Relaxed crystal structures

Cu12Ga3Ge (P4/mmm), relaxed in r2SCAN:
{"group": "P4/mmm", "cell": {"a": 3.655, "c": 14.604}, "sites": [["Cu", "1a", 0, 0, 0], ["Cu", "1b", 0, 0, 0.5], ["Cu", "2g", 0, 0, 0.2501], ["Cu", "4i", 0, 0.5, 0.1248], ["Cu", "4i", 0, 0.5, 0.3746], ["Ga", "1c", 0.5, 0.5, 0], ["Ga", "2h", 0.5, 0.5, 0.2493], ["Ge", "1d", 0.5, 0.5, 0.5]]}

Cu12Ga3Ge (Pmm2), relaxed in r2SCAN:
{"group": "Pmm2", "cell": {"a": 5.185, "b": 4.188, "c": 8.985}, "sites": [["Ge", "1a", 0, 0, 0.3333], ["Ga", "1a", 0, 0, 0.8323], ["Cu", "1c", 0.5, 0, 0.3315], ["Cu", "1c", 0.5, 0, 0.8312], ["Cu", "2e", 0.2513, 0, 0.0795], ["Cu", "2e", 0.2507, 0, 0.5814], ["Ga", "1d", 0.5, 0.5, 0.1604], ["Ga", "1d", 0.5, 0.5, 0.6633], ["Cu", "1b", 0, 0.5, 0.1633], ["Cu", "1b", 0, 0.5, 0.6655], ["Cu", "2f", 0.2498, 0.5, 0.4155], ["Cu", "2f", 0.2488, 0.5, 0.9149]]}

Ni5Cu4 (I4/mmm), relaxed in r2SCAN:
{"group": "I4/mmm", "cell": {"a": 7.454, "c": 3.518}, "sites": [["Ni", "2a", 0, 0, 0], ["Ni", "8h", 0.3355, 0.3355, 0], ["Cu", "8i", 0.331, 0, 0]]}

Ni5Cu4 (P-3m1), relaxed in r2SCAN:
{"group": "P-3m1", "cell": {"a": 2.485, "c": 18.332}, "sites": [["Ni", "1a", 0, 0, 0], ["Ni", "2d", "1/3", "2/3", 0.1088], ["Ni", "2d", "1/3", "2/3", 0.7829], ["Cu", "2c", 0, 0, 0.329], ["Cu", "2d", "1/3", "2/3", 0.4429]]}
